Relaxed structures: Si0.875Ge0.125/Si0.90625Sn0.09375 on Si0.75Ge0.25(110)

Each layer is strained to the substrate's lattice, and an alloy is one quasirandom cell.

A superlattice of the two layers (Ge8Si114Sn6), relaxed in r2SCAN:
128
Lattice="7.7584 0 0 0 10.972 0 0 0 31.1092" pbc="T T T"
Si 3.909 0.032 0.942
Si 7.746 0.075 0.986
Si 5.837 4.039 0.983
Si 1.918 4.072 0.989
Si 7.747 5.435 0.969
Si 5.852 9.631 0.994
Si 3.887 5.332 1.137
Si 1.931 9.737 1.099
Si 3.904 1.378 2.882
Si 7.74 1.375 2.938
Si 1.933 2.681 2.875
Si 5.83 2.734 2.931
Si 3.892 6.863 2.921
Si 7.75 6.864 2.861
Si 1.941 8.212 2.888
Si 5.823 8.243 2.898
Si 3.9 0.02 4.81
Ge 1.949 4.105 4.804
Si 5.814 4.135 4.829
Si 7.745 5.485 4.779
Ge 1.95 9.588 4.847
Si 5.813 9.618 4.81
Si 7.741 10.967 4.84
Si 3.896 5.515 4.851
Si 3.888 1.374 6.75
Si 7.752 1.37 6.759
Si 1.94 2.719 6.767
Si 5.821 2.748 6.753
Ge 0.022 6.835 6.754
Si 3.86 6.836 6.789
Si 1.967 8.222 6.801
Ge 5.791 8.245 6.763
Si 3.882 0.004 8.684
Si 1.942 4.098 8.683
Si 5.817 4.106 8.685
Si 0 5.447 8.704
Si 3.879 5.462 8.695
Si 1.943 9.61 8.694
Si 5.817 9.627 8.705
Si 7.757 10.971 8.686
Si 3.883 1.381 10.598
Si 7.754 1.379 10.599
Si 1.941 2.713 10.581
Si 5.816 2.74 10.603
Si 3.884 6.855 10.597
Si 7.753 6.854 10.598
Si 1.94 8.205 10.584
Si 5.818 8.227 10.592
Si 3.902 0.03 12.525
Si 7.734 0.023 12.524
Ge 1.94 4.097 12.531
Si 5.815 4.108 12.532
Si 3.898 5.491 12.518
Si 7.737 5.476 12.511
Ge 1.942 9.614 12.522
Si 5.815 9.631 12.482
Si 3.862 6.847 14.434
Ge 5.788 8.266 14.437
Si 3.892 1.364 14.479
Si 7.743 1.36 14.47
Si 1.937 2.697 14.485
Si 5.819 2.748 14.472
Ge 0.013 6.847 14.47
Si 1.964 8.227 14.464
Si 3.86 5.477 16.341
Si 3.873 0.001 16.42
Si 1.944 4.107 16.371
Si 5.811 4.134 16.388
Si 0.015 5.45 16.415
Si 1.946 9.592 16.374
Si 5.809 9.614 16.401
Si 0.003 10.949 16.391
Si 5.816 8.115 18.206
Si 0.011 1.424 18.255
Si 3.864 1.426 18.313
Si 5.825 2.736 18.282
Si 1.929 2.774 18.301
Si 0.019 6.822 18.333
Si 3.852 6.82 18.267
Si 1.935 8.234 18.298
Si 3.891 5.35 20.109
Si 1.92 9.754 20.106
Si 0.086 0.187 20.229
Si 5.834 4.038 20.236
Si 3.794 0.141 20.271
Si 1.912 4.082 20.273
Si 7.729 5.457 20.281
Sn 5.841 9.618 20.257
Si 5.814 2.745 22.246
Sn 3.961 6.727 22.226
Sn 1.831 8.358 22.206
Si 0.018 1.403 22.263
Si 3.858 1.397 22.272
Si 1.94 2.775 22.271
Si 7.679 6.729 22.274
Si 5.942 8.234 22.37
Si 3.899 0.031 24.231
Si 7.749 0.054 24.244
Si 1.918 4.081 24.231
Si 5.83 4.066 24.24
Si 0.001 5.439 24.235
Si 5.842 9.619 24.243
Si 3.868 5.352 24.329
Si 1.932 9.716 24.329
Si 3.861 6.829 26.146
Si 5.819 8.137 26.068
Si 3.883 1.423 26.151
Si 7.754 1.421 26.151
Si 1.92 2.745 26.152
Si 5.835 2.73 26.164
Si 0.013 6.833 26.152
Si 1.935 8.241 26.16
Si 3.889 5.377 28.001
Si 1.927 9.73 27.99
Si 3.793 0.133 28.11
Si 0.09 0.158 28.102
Si 1.919 4.09 28.105
Si 5.831 4.064 28.091
Si 7.736 5.466 28.106
Sn 5.836 9.603 28.147
Si 0.027 1.414 30.111
Si 3.856 1.405 30.1
Si 5.816 2.745 30.085
Si 1.944 2.795 30.11
Sn 3.954 6.713 30.145
Si 7.686 6.716 30.114
Sn 1.831 8.355 30.103
Si 5.943 8.21 30.257
